Relaxed structures: amorphous B34Co34Fe32

A learned potential made each cell by melting and quenching, and DFT then relaxed it at 0 K.

A cell of the glass, with its volume free (B34Co34Fe32), relaxed in r2SCAN:
100
Lattice="9.7348 0 0 0 9.7348 0 0 0 9.7348" pbc="T T T"
Fe 5.298 1.374 0.169
Co 0.264 1.799 0.35
Co 7.68 0.873 0.362
B 8.223 8.467 0.527
Co 2.491 0.224 0.727
B 9.494 5.088 0.71
Co 3.439 4.71 0.815
Fe 5.235 6.339 0.878
B 7.162 7.194 1.094
Co 0.014 9.445 1.087
Fe 2.869 7.424 1.171
B 4.55 3.085 1.309
Co 7.586 5.27 1.498
Fe 4.989 9.013 1.529
Fe 2.448 2.613 1.637
Co 6.856 2.872 1.566
Fe 0.073 7.09 1.609
Co 1.509 5.177 1.976
B 6.394 0.871 2.131
Co 9.549 3.345 2.119
B 1.478 8.666 2.218
Co 7.41 8.929 2.222
B 9.244 5.261 2.529
B 3.781 5.93 2.46
Co 4.72 1.787 2.718
Co 5.444 4.492 2.671
Fe 8.424 1.345 2.8
Fe 1.048 1.004 2.887
Co 6.145 6.978 2.907
B 4.19 7.61 2.946
Fe 3.157 9.497 3.032
B 6.572 2.239 3.425
B 1.453 3.147 3.398
Co 9.589 8.639 3.411
Co 3.195 4.294 3.548
Co 8.348 6.663 3.607
Fe 2.136 6.999 3.587
Fe 7.853 3.903 3.995
Co 5.493 9.071 3.975
B 7.42 8.478 4.112
Fe 0.601 5 4.209
B 6.583 5.521 4.159
Fe 2.906 1.809 4.254
B 9.468 0.439 4.616
Fe 4.563 6.164 4.55
B 3.627 8.195 4.553
Fe 9.721 2.446 4.742
Fe 7.287 1.046 4.95
Fe 5.323 3.023 4.865
B 0.413 7.206 4.907
B 2.489 5.511 5.094
Co 1.532 8.994 5.086
Fe 1.924 3.511 5.574
Fe 6.508 7.248 5.601
Co 8.67 8.479 5.645
Fe 3.895 0.104 5.671
Co 8.74 5.959 5.738
B 9.487 4.101 5.981
B 5.933 9.4 6.017
Fe 6.501 4.828 6.097
B 5.456 1.369 6.215
Co 3.925 4.584 6.201
Co 2.964 7.19 6.197
B 3.774 2.204 6.29
Co 1.821 1.331 6.363
Co 9.21 0.808 6.585
Fe 7.799 2.843 6.619
B 4.924 6.321 6.684
B 2.415 9.159 6.923
Fe 1.411 5.309 7.032
B 8.156 7.193 7.218
Fe 0.614 7.592 7.282
B 6.933 8.477 7.265
Co 4.862 8.294 7.408
Co 5.255 2.81 7.606
Co 0.371 2.861 7.607
Co 6.737 0.725 7.665
B 5.218 4.796 7.724
Co 8.801 5.029 7.804
Co 2.811 3.327 7.853
Co 3.51 0.949 8.126
B 6.888 4.154 8.071
Fe 6.385 6.407 8.277
Fe 8.677 9.053 8.348
Fe 1.061 0.356 8.414
B 8.595 1.607 8.419
Fe 3.631 5.979 8.426
Co 2.689 8.237 8.604
B 6.873 2.428 8.809
B 2.142 2.026 9.28
Fe 1.34 6.154 9.306
Fe 8.647 6.758 9.276
B 4.288 9.355 9.317
B 4.495 7.655 9.359
Fe 6.386 8.573 9.392
B 3.781 2.77 9.504
Co 8.385 3.493 9.541
B 0.864 8.186 9.482
Co 1.19 3.895 9.581
Fe 5.666 4.184 9.686

A cell of the glass, with its volume free (B34Co34Fe32), relaxed in r2SCAN:
100
Lattice="9.7304 0 0 0 9.7304 0 0 0 9.7304" pbc="T T T"
Co 3.383 0.491 0.141
Fe 6.811 7.827 0.272
B 6.094 1.735 0.446
B 8.729 6.913 0.446
B 4.673 8.471 0.601
Fe 7.782 0.493 0.667
B 9.388 1.867 0.748
Co 3.349 7.034 0.675
Fe 1.971 4.794 0.813
B 5.594 6.098 0.819
Fe 6.232 4.056 1.236
Co 1.658 1.967 1.318
Fe 1.555 9.081 1.328
Co 4.412 2.541 1.392
Co 5.447 0.244 1.677
Fe 8.933 3.567 1.842
Fe 7.551 5.961 1.907
Fe 0.457 6.297 1.953
Fe 8.712 8.3 2.012
B 3.334 1.023 2.101
Fe 4.155 5.277 2.244
B 2.478 6.941 2.401
Fe 5.559 7.503 2.419
Co 9.506 0.78 2.506
Fe 6.949 2.014 2.498
B 0.948 4.31 2.548
Co 3.509 8.772 2.478
Fe 2.748 3.267 2.909
B 5.356 3.512 3.048
B 7.196 4.093 3.088
Co 7.178 9.54 3.275
Co 1.14 8.232 3.579
Co 2.166 0.815 3.674
B 9.277 7.056 3.679
Fe 4.613 1.577 3.839
Fe 9.088 5.054 3.816
Fe 0.642 2.731 3.876
B 8.309 3.076 3.936
Fe 1.941 5.512 3.879
Fe 5.953 5.413 4.113
Co 3.831 6.908 4.079
Co 7.334 7.23 4.06
B 8.832 8.692 4.308
B 0.351 0.24 4.438
Co 5.122 9.061 4.398
Co 4.095 4.094 4.51
B 3.092 8.763 4.523
Fe 8.432 1.288 4.828
B 2.839 2.298 4.844
Co 6.449 2.953 4.796
B 6.435 0.856 4.935
B 5.579 7.249 5.11
B 1.692 9.332 5.371
B 0.651 5.406 5.467
Co 3.356 0.602 5.847
Fe 1.886 3.809 5.754
Co 8.969 6.686 5.784
Co 1.982 7.388 5.772
Co 9.031 3.769 5.858
Co 7.094 8.768 5.855
Fe 1.058 1.495 6
B 5.62 4.374 5.951
Fe 4.082 5.815 6.199
Co 9.612 9.036 6.343
B 7.442 1.023 6.534
Fe 4.18 2.91 6.489
B 2.142 5.604 6.511
Fe 6.521 6.206 6.589
Co 5.532 1.037 6.735
Fe 4.512 8.258 6.692
Co 6.882 3.45 7.24
B 8.223 5.248 7.191
B 0.741 3.153 7.283
B 0.623 7.409 7.403
Co 8.917 1.813 7.503
Co 0.491 5.283 7.551
B 5.122 4.636 7.669
B 6.574 8.009 7.745
Fe 2.004 9.076 7.659
B 3.9 0.361 7.828
Fe 2.326 1.83 8.025
B 8.824 3.806 8.013
Co 2.746 4.192 8.001
Co 2.639 6.715 8.122
Co 8.462 7.063 8.141
Co 7.867 9.431 8.087
B 6.835 1.466 8.312
Fe 5.077 6.823 8.568
Fe 4.92 2.556 8.708
B 3.689 8.462 8.805
Co 5.548 9.61 8.894
Fe 6.868 5.166 8.988
Fe 0.411 0.454 9.15
Co 0.659 3.125 9.243
Co 0.839 7.427 9.476
Fe 7.785 2.824 9.562
Co 4.304 4.779 9.591
B 8.851 8.566 9.594
B 2.938 3.026 9.729
Co 9.146 5.09 9.715

A cell of the glass, with its volume free (B34Co34Fe32), relaxed in r2SCAN:
100
Lattice="9.7352 0 0 0 9.7352 0 0 0 9.7352" pbc="T T T"
Fe 1.31 5.667 0.175
Fe 9.466 7.765 0.332
Co 6.018 1.577 0.461
Co 5.444 6.531 0.519
Fe 5.033 3.986 0.573
Co 7.553 3.591 0.764
Co 3.054 7.295 0.871
B 6.987 8.031 0.927
Fe 2.54 3.732 0.997
Co 4.783 9.067 1.085
B 3.799 5.429 1.388
Fe 7.876 6.176 1.441
B 0.406 9.496 1.431
Fe 1.053 1.912 1.468
Co 2.466 9.658 1.583
Fe 8.396 1.267 1.733
Fe 3.891 1.891 1.657
B 6.769 9.593 1.696
B 0.188 6.265 1.771
Co 0.01 4.194 1.914
B 5.839 2.832 2.068
B 5.626 1.006 2.388
Co 1.149 7.846 2.404
Fe 6.097 4.939 2.461
B 3.145 8.176 2.627
Fe 2.08 5.579 2.719
Fe 8.546 8.447 2.716
Co 6.23 7.818 2.751
Co 4.306 6.623 2.923
B 8.14 4.784 2.974
B 2.65 1.18 3.125
B 9.603 2.407 3.144
Co 7.508 2.917 3.244
Fe 3.956 4.052 3.163
Fe 0.724 0.41 3.428
Co 1.797 2.949 3.465
Co 6.9 0.322 3.719
Fe 4.261 9.596 3.684
Fe 9.695 6.082 3.801
B 8.598 1.271 3.999
Co 5.267 2.282 3.982
Fe 7.284 6.196 4.206
B 0.44 8.144 4.245
B 5.283 5.368 4.323
Fe 2.479 7.494 4.473
Fe 9.185 3.9 4.63
B 3.569 5.74 4.583
B 7.099 8.269 4.583
B 3.331 2.817 4.811
B 8.758 7.407 4.972
Fe 2.541 1.001 5.15
Fe 5.147 7.329 5.12
Fe 1.744 4.728 5.218
B 1.234 9.229 5.345
Co 8.849 9.436 5.301
Co 0.352 1.918 5.356
Fe 7.326 1.903 5.638
Fe 6.716 4.393 5.59
Co 4.316 4.192 5.696
Co 5.907 9.412 5.938
Co 4.673 1.66 6.125
Co 0.761 7.35 6.19
Co 3.356 8.802 6.329
Co 8.896 5.471 6.355
Fe 7.52 7.551 6.506
Fe 3.25 6.378 6.642
B 0.044 3.524 6.77
B 7.72 0.013 6.918
Co 2.092 2.782 6.906
B 5.839 3.073 6.971
Fe 1.343 0.172 7.297
B 3.201 1.062 7.294
Co 9.02 1.546 7.372
B 3.286 4.36 7.369
B 7.225 5.678 7.527
Fe 1.246 5.169 7.56
Fe 5.38 7.23 7.588
Co 7.799 3.62 7.72
Fe 6.47 1.345 7.825
Co 5.457 4.802 7.881
Co 9.186 8.725 7.869
B 6.488 8.902 7.875
B 9.608 6.764 8.064
Co 4.576 9.666 8.294
Co 4.191 2.648 8.445
Co 1.803 7.599 8.398
B 2.32 3.728 8.721
B 3.85 7.711 8.743
B 6.248 3.124 8.881
Co 7.413 7.207 8.896
Co 0.331 3.175 9.004
Fe 3.504 5.577 8.977
Co 8.86 5.25 9.143
Fe 2.339 1.443 9.184
B 7.931 2.037 9.245
B 6.806 5.177 9.389
Co 9.655 0.776 9.454
B 3.041 9.073 9.458
Fe 7.517 9.601 9.466
B 1.327 9.14 9.618

A cell of the glass, with its volume free (B34Co34Fe32), relaxed in r2SCAN:
100
Lattice="9.7293 0 0 0 9.7293 0 0 0 9.7293" pbc="T T T"
Fe 1.268 1.46 0.094
Fe 8.113 1.799 0.079
B 3.505 6.026 0.181
Co 1.609 6.547 0.239
Fe 7.356 6.556 0.224
Co 8.119 4.249 0.563
Co 9.281 7.91 0.552
Fe 4.963 9.161 0.635
B 5.949 1.341 0.741
B 3.198 7.825 0.697
Co 3.894 1.861 0.752
Co 4.193 4.297 0.831
B 9.45 5.773 0.854
B 9.145 0.112 0.953
B 6.147 4.888 0.972
B 9.66 2.934 1.086
Co 5.174 6.778 1.221
Fe 1.586 9.156 1.393
B 1.237 5.127 1.702
Co 1.951 3.245 1.762
Co 7.364 0.592 2.017
B 8.192 2.623 2.025
Fe 6.19 3.035 2.038
Co 7.343 7.861 2.13
Fe 3.075 6.128 2.249
B 2.803 1.36 2.493
Fe 0.197 1.454 2.453
B 5.071 5.041 2.573
Co 7.236 5.455 2.621
Fe 0.22 6.637 2.565
Co 3.598 8.479 2.57
Co 4.968 0.912 2.723
B 5.589 8.75 2.682
Fe 9.459 4.08 2.862
Co 9.4 8.922 2.931
B 1.692 7.848 3.148
Co 3.881 3.287 3.164
Co 1.81 5.016 3.781
Fe 5.435 6.905 3.825
Co 7.646 2.065 3.972
B 5.543 2.341 4.032
B 3.92 5.297 4.044
Fe 1.949 9.709 4.018
B 3.638 1.408 4.132
Fe 1.765 2.522 4.163
Fe 6.955 9.216 4.186
B 9.519 5.622 4.263
Fe 8.001 7.083 4.322
B 9.636 0.858 4.431
B 9.444 2.746 4.39
Co 5.676 4.394 4.411
Fe 3.01 7.111 4.643
Co 8.004 4.384 4.775
Fe 4.532 9.143 4.844
Co 0.639 7.381 4.912
B 8.953 8.939 4.879
B 8.204 0.695 5.538
B 6.625 5.934 5.486
Co 4.323 2.65 5.624
Co 0.584 4.196 5.609
Fe 6.129 1.084 5.721
B 6.265 7.737 5.678
Fe 2.905 4.524 5.891
Fe 2.514 1.255 6.092
Co 9.705 1.926 6.186
Fe 0.763 9.338 6.242
Fe 8.788 5.903 6.325
Fe 4.586 6.319 6.342
Co 3.027 8.613 6.535
Co 7.883 8.76 6.59
B 4.364 0.713 6.849
Co 6.591 4.375 6.825
Fe 1.776 6.663 6.983
B 5.663 2.595 7.149
B 4.643 4.129 7.204
B 9.685 7.757 7.233
Co 5.38 8.698 7.283
Fe 7.639 1.748 7.396
B 0.93 4.882 7.522
Co 6.889 6.787 7.509
Co 1.548 2.995 7.628
Co 8.888 3.797 7.73
B 1.291 0.944 7.759
Fe 3.741 2.485 8.057
B 9.629 2.055 8.271
Co 2.971 4.917 8.318
Fe 9.299 0.038 8.429
B 7.472 5.015 8.447
B 8.404 7.848 8.402
Co 5.656 1.025 8.487
Co 9.314 6.086 8.573
Co 3.751 7.413 8.552
Fe 3.312 0.156 8.678
Fe 5.304 5.52 8.739
Co 1.474 8.502 8.657
B 5.748 7.643 9.022
Fe 6.108 3.263 9.158
Fe 7.168 9.201 9.434
B 2.627 3.253 9.584
Fe 0.808 4.196 9.561
